Relaxed crystal structures

CuMg2IrO6 (P21/c), relaxed in r2SCAN:
{"group": "P2_1/c", "cell": {"a": 4.816, "b": 5.075, "c": 9.626, "beta": 118.68}, "sites": [["Cu", "2a", 0, 0, 0], ["Mg", "4e", 0.2024, 0.0663, 0.7437], ["Ir", "2d", 0.5, 0, 0.5], ["O", "4e", 0.1198, 0.2054, 0.4276], ["O", "4e", 0.1958, 0.7022, 0.401], ["O", "4e", 0.4665, 0.0893, 0.2999]]}

CuMg2IrO6 (P1), relaxed in r2SCAN:
{"group": "P1", "cell": {"a": 5.017, "b": 5.126, "c": 5.34, "alpha": 62.77, "beta": 89.77, "gamma": 61.2}, "sites": [["Cu", "1a", 0, 0, 0], ["Mg", "1a", 0.2745, 0.4393, 0.8603], ["Mg", "1a", 0.7895, 0.4261, 0.3756], ["Ir", "1a", 0.4858, 0.0272, 0.4701], ["O", "1a", 0.0977, 0.2008, 0.1892], ["O", "1a", 0.2086, 0.1897, 0.688], ["O", "1a", 0.3959, 0.493, 0.2009], ["O", "1a", 0.5717, 0.5675, 0.6664], ["O", "1a", 0.7, 0.9145, 0.1914], ["O", "1a", 0.8633, 0.9215, 0.6878]]}

Sr2Ir3O8 (R-3m), relaxed in r2SCAN:
{"group": "R-3m", "cell": {"a": 6.355, "c": 15.713}, "sites": [["Sr", "6c", 0, 0, 0.1445], ["Ir", "9e", 0.5, 0, 0], ["O", "6c", 0, 0, 0.3926], ["O", "18h", 0.8129, 0.1871, 0.0636]]}

LaIrO4 (P21/c), relaxed in r2SCANh:
{"group": "P2_1/c", "cell": {"a": 7.566, "b": 5.582, "c": 7.657, "beta": 101.91}, "sites": [["La", "4e", 0.1666, 0.2265, 0.4072], ["Ir", "4e", 0.3347, 0.732, 0.2021], ["O", "4e", 0.1207, 0.5293, 0.1754], ["O", "4e", 0.1735, 0.5065, 0.6334], ["O", "4e", 0.3314, 0.6506, 0.9494], ["O", "4e", 0.45, 0.0917, 0.7874]]}

Mg3IrO6 (R3), relaxed in r2SCAN:
{"group": "R3", "cell": {"a": 5.122, "c": 13.785}, "sites": [["Ir", "3a", 0, 0, 0.16], ["Mg", "3a", 0, 0, 0.3622], ["Mg", "3a", 0, 0, 0.6494], ["Mg", "3a", 0, 0, 0.858], ["O", "9b", 0.2912, 0.9924, 0.2492], ["O", "9b", 0.6688, 0.9681, 0.7543]]}
